Relaxed surfaces of Sr2TiO4 (I4/mmm)

Miller indices refer to the conventional cell with roughly a = 3.9 Å, c = 12.6 Å. A slab's termination, or an adsorbate's site, needn't be the most stable one. Unless it was free, the lattice is the bulk crystal's, which may come from another functional.

A (100) slab (24 O, 12 Sr and 6 Ti atoms), relaxed in r2SCAN:
42
Lattice="3.8884 0 0 0 12.5859 0 0 0 25.121" pbc="T T F"
O 1.944 6.293 7.586
O 1.944 0 7.686
Sr 0 4.372 7.844
Sr 0 8.214 7.844
Ti 0 0 7.87
O 0 1.963 7.949
O 0 10.623 7.949
O 1.944 4.3 9.526
Ti 1.944 6.293 9.487
O 1.944 8.286 9.526
Sr 1.944 1.805 9.631
O 0 6.293 9.58
Sr 1.944 10.781 9.631
O 0 0 9.719
O 1.944 6.293 11.514
O 1.944 0 11.643
Sr 0 4.464 11.587
Sr 0 8.121 11.587
Ti 0 0 11.691
O 0 1.988 11.678
O 0 10.598 11.678
O 1.944 4.305 13.443
Ti 1.944 6.293 13.43
O 1.944 8.28 13.443
Sr 1.944 1.828 13.534
O 0 6.293 13.478
Sr 1.944 10.757 13.534
O 0 0 13.607
O 1.944 6.293 15.402
O 1.944 0 15.541
Sr 0 4.488 15.491
Sr 0 8.098 15.491
Ti 0 0 15.634
O 0 1.993 15.595
O 0 10.593 15.595
O 1.944 4.33 17.172
O 1.944 8.256 17.172
Sr 1.944 1.921 17.277
Ti 1.944 6.293 17.251
Sr 1.944 10.665 17.277
O 0 6.293 17.435
O 0 0 17.535

A (301) slab (64 O, 32 Sr and 16 Ti atoms), relaxed in r2SCAN:
112
Lattice="7.7768 0 0 -1.9442 18.9787 0 0 0 25.7146" pbc="T T F"
O 0.006 0.435 7.649
Sr 1.769 2.118 8.127
Sr 6.011 2.109 8.101
O 0.015 6.535 8.317
O 3.895 6.489 8.323
O 5.874 4.543 8.366
O 1.923 4.554 8.398
Ti 1.925 6.478 8.493
Ti 5.826 6.467 8.508
O 1.962 8.43 8.821
O 5.834 8.432 8.817
O 0.003 12.698 8.931
O 3.886 12.695 8.931
Sr 1.948 10.799 8.967
Sr 5.832 10.791 8.97
O 3.897 1.865 9.235
Sr 5.832 14.494 9.304
Ti 5.834 18.748 9.313
Sr 1.945 14.547 9.355
O 5.837 16.893 9.493
O 1.964 0.021 9.564
O 5.815 0.011 9.558
O 1.942 16.988 9.607
Ti 1.943 18.862 9.708
O -0.009 2.105 9.861
Sr 3.9 4.431 9.982
Sr -0.015 4.51 10.111
O 5.824 6.271 10.344
O 1.948 6.3 10.354
Sr -0.013 8.063 10.473
Sr 3.9 8.055 10.465
O 0.013 10.543 10.687
O 3.879 10.543 10.691
Ti 0.003 12.505 10.853
O 1.945 12.523 10.918
Ti 3.887 12.505 10.855
O 5.833 12.501 10.916
O -0.007 14.495 11.046
O 3.896 14.495 11.043
Sr -0.033 16.985 11.336
Sr 3.921 16.986 11.343
O 3.89 0.011 11.512
O 5.835 18.769 11.521
Sr 1.82 1.628 11.745
Sr 5.971 1.61 11.705
O 1.99 4.087 11.991
O 5.813 4.071 12.078
Ti 1.956 6.014 12.233
O 0.008 6.043 12.27
O 3.886 6.072 12.268
Ti 5.825 6.071 12.332
O 5.845 8.064 12.483
O 1.942 8.004 12.588
Sr 1.946 10.495 12.694
Sr 5.832 10.517 12.697
O 0.002 12.318 12.857
O 3.886 12.323 12.858
Sr 1.943 14.146 13.021
Sr 5.833 14.124 13.018
O 1.947 16.637 13.127
O 5.82 16.578 13.231
O 0.002 18.569 13.446
O 3.881 18.598 13.444
Ti 5.84 18.57 13.383
Ti 1.933 18.627 13.482
O 0.02 1.591 13.637
O 3.843 1.575 13.723
Sr 4.013 4.034 13.97
Sr -0.139 4.053 14.009
O 1.943 5.651 14.203
O 5.83 5.873 14.194
Sr -0.032 7.655 14.372
Sr 3.921 7.656 14.378
O -0.008 10.146 14.672
O 3.895 10.147 14.669
O 1.944 12.118 14.796
O 5.832 12.14 14.799
Ti 0.002 12.136 14.86
Ti 3.886 12.136 14.862
O 0.01 14.098 15.023
O 3.876 14.098 15.028
Sr -0.011 16.586 15.25
Sr 3.901 16.578 15.241
O 1.94 18.342 15.361
O 5.841 18.37 15.371
Sr 5.848 1.152 15.603
Sr 1.932 1.232 15.733
O 5.841 3.557 15.853
Ti 1.945 5.779 16.007
O 1.947 7.653 16.108
O 3.869 5.642 16.151
O 0.017 5.652 16.156
O 5.828 7.748 16.222
Ti 5.831 5.893 16.402
Sr 1.943 10.094 16.36
Sr 5.833 10.147 16.41
O 1.935 3.797 16.48
Sr 1.941 13.842 16.748
Sr 5.833 13.85 16.744
O 0.002 11.946 16.784
O 3.886 11.943 16.784
O 1.927 16.211 16.894
O 5.831 16.209 16.897
Ti 1.964 18.163 17.222
Ti 5.84 18.174 17.206
O -0.041 1.12 17.349
O 3.91 1.108 17.317
O 3.874 18.106 17.398
O -0.007 18.153 17.392
Sr 4.063 3.544 17.587
Sr -0.178 3.554 17.613
O 5.827 5.227 18.066

A (114) slab (20 O, 10 Sr and 5 Ti atoms), relaxed in r2SCAN:
35
Lattice="5.4991 0 0 2.7495 8.3571 0 0 0 25.7521" pbc="T T F"
O 5.413 0.714 7.372
Sr 5.603 3.063 7.881
O 2.425 3.097 8.37
Ti 5.422 0.006 8.939
O 5.378 4.864 9.644
Sr 2.689 4.995 9.643
O 6.783 7.345 9.582
O 4.087 7.391 9.596
Sr 2.685 1.359 9.94
O 5.4 1.477 10.06
Ti 5.428 6.43 10.653
O 2.68 3.196 11.621
Sr 5.435 3.335 11.759
O 4.043 5.647 11.828
O 6.809 5.633 11.811
O 5.433 8.049 12.033
Sr 2.68 7.875 12.098
Ti 2.687 4.739 12.876
O 5.433 1.429 13.72
Sr 2.68 1.602 13.654
O 1.31 3.844 13.942
O 4.043 3.83 13.924
Sr 5.435 6.143 13.993
O 2.68 6.282 14.131
Ti 5.428 3.047 15.099
O 5.4 8 15.692
Sr 2.685 8.118 15.812
Sr 2.689 4.482 16.109
O 5.378 4.613 16.108
O 1.284 2.132 16.171
O 4.087 2.086 16.156
Ti 2.673 1.114 16.813
O 2.425 6.38 17.382
Sr 5.603 6.414 17.871
O 2.663 0.407 18.38

A (112) slab (20 O, 10 Sr and 5 Ti atoms), relaxed in r2SCAN:
35
Lattice="5.4991 0 0 0 6.8674 0 0 0 27.9977" pbc="T T F"
O 3.665 0.653 7.985
O 0.279 5.62 7.999
Sr 2.631 5.36 8.223
Ti 5.173 0.23 8.875
O 0.18 1.892 9.696
Sr 2.653 1.713 9.91
O 1.49 6.404 10.219
O 4.229 6.348 10.288
O 2.817 4.032 10.525
Sr 0.011 4.182 10.644
Ti 2.718 5.783 11.447
Sr 0.02 0.57 12.231
O 2.822 0.744 12.319
O 1.422 5.191 12.702
O 4.165 5.178 12.731
O 0.07 2.835 13.242
Sr 2.77 2.997 13.335
Ti 5.481 4.666 13.999
Sr 2.77 6.334 14.663
O 0.07 6.496 14.756
O 1.422 4.141 15.296
O 4.165 4.154 15.267
O 2.822 1.72 15.678
Sr 0.02 1.894 15.767
Ti 2.718 3.548 16.551
Sr 0.011 5.15 17.353
O 2.817 5.299 17.472
O 4.229 2.983 17.71
O 1.49 2.927 17.778
Sr 2.653 0.751 18.088
O 0.18 0.572 18.302
Ti 5.173 2.234 19.123
Sr 2.631 3.972 19.775
O 3.665 1.811 20.013
O 0.279 3.712 19.999
